Relaxed structures from a DFT study of the gas-phase ligand exchange Rh(MeCp)(chd) + AlH3 → RhH(chd) + AlH2(MeCp); chd: 1,3-cyclohexadiene

They can include metastable forms and fragments. Learned potentials proposed many of the starting structures.

A free molecule (12 C, 15 H and 1 Rh atoms, singlet), relaxed in ωB97X-D3(BJ):
28
pbc="F F F"
Rh 0.327 0.483 0.063
C -1.311 -0.875 2.587
H -1.233 -1.154 3.651
H -2.163 -0.188 2.48
H -1.53 -1.787 2.012
C -0.039 -0.234 2.113
C 0.297 1.157 2.23
H -0.357 1.93 2.631
C 1.613 1.345 1.729
H 2.154 2.289 1.671
C 2.1 0.071 1.295
H 3.083 -0.121 0.865
C 1.1 -0.916 1.57
H 1.185 -1.989 1.407
C 0.229 1.508 -1.754
H 0.662 2.506 -1.861
C -1.088 1.31 -1.228
H -1.713 2.15 -0.913
C -1.413 -0.066 -0.989
H -2.315 -0.249 -0.392
C -1.098 -1.132 -2.025
H -1.86 -1.112 -2.826
H -1.177 -2.122 -1.548
C 0.314 -0.918 -2.593
H 0.945 -1.801 -2.405
H 0.289 -0.782 -3.69
C 0.965 0.292 -1.941
H 2.037 0.406 -2.14

A free molecule (6 C, 9 H and 1 Rh atoms, singlet), relaxed in ωB97X-D3(BJ):
16
pbc="F F F"
Rh -0.481 -1.554 -0.69
C 0.797 -0.097 -1.283
H 1.279 -0.143 -2.263
C 1.426 -0.669 -0.107
H 2.333 -1.271 -0.218
C 0.712 -0.67 1.083
H 1.092 -1.294 1.9
C -0.304 0.387 1.464
H 0.114 1.034 2.256
H -1.175 -0.117 1.917
C -0.747 1.223 0.252
H -0.197 2.181 0.22
H -1.814 1.48 0.333
C -0.492 0.477 -1.049
H -1.042 0.837 -1.923
H -1.501 -1.805 -1.891

The reactants' complex (1 Al, 12 C, 18 H and 1 Rh atoms, singlet), relaxed in ωB97X-D3(BJ):
32
pbc="F F F"
Rh -0.166 0.399 0.126
C 1.309 -2.198 1.544
H 1.533 -2.674 2.513
H 0.761 -2.924 0.927
H 2.264 -1.968 1.05
C 0.505 -0.948 1.752
C -0.917 -0.843 1.782
H -1.622 -1.66 1.628
C -1.25 0.53 2.042
H -2.259 0.936 2.113
C -0.046 1.263 2.231
H 0.043 2.315 2.492
C 1.044 0.354 2.03
H 2.101 0.574 2.172
C 0.52 0.651 -1.859
H 1.473 1.119 -2.111
C -0.671 1.424 -1.651
H -0.646 2.514 -1.687
C -1.789 0.655 -1.223
H -2.65 1.218 -0.847
C -2.111 -0.689 -1.855
H -2.612 -0.519 -2.824
H -2.84 -1.216 -1.22
C -0.834 -1.527 -2.026
H -0.895 -2.454 -1.435
H -0.694 -1.839 -3.076
C 0.38 -0.739 -1.569
H 1.316 -1.305 -1.492
Al 1.986 2.222 0.15
H 2.195 2.917 1.577
H 1.443 3.226 -0.972
H 3.131 1.185 -0.284

An intermediate (1 Al, 12 C, 18 H and 1 Rh atoms, singlet), relaxed in ωB97X-D3(BJ):
32
pbc="F F F"
Rh -0.626 -0.569 -0.741
C 2.903 0.158 1.506
H 2.955 1.17 1.939
H 3.091 0.254 0.423
H 3.72 -0.44 1.938
C 1.569 -0.48 1.76
C 0.296 0.156 1.482
H 0.165 1.218 1.278
C -0.728 -0.752 1.76
H -1.79 -0.517 1.844
C -0.117 -2.035 2.144
H -0.615 -2.711 2.848
C 1.321 -1.762 2.192
H 2.083 -2.498 2.458
C -1.658 0.224 -2.397
H -2.275 -0.432 -3.015
C -0.247 0.327 -2.607
H 0.25 -0.255 -3.386
C 0.45 1.083 -1.617
H 1.543 1.035 -1.644
C -0.144 2.396 -1.132
H -0.014 3.163 -1.917
H 0.426 2.76 -0.263
C -1.634 2.225 -0.781
H -1.792 2.327 0.305
H -2.245 3.015 -1.252
C -2.139 0.858 -1.209
H -3.169 0.627 -0.92
Al -0.301 -2.72 0.238
H 0.725 -1.654 -0.7
H -1.704 -1.887 -0.502
H -0.299 -4.281 -0.029
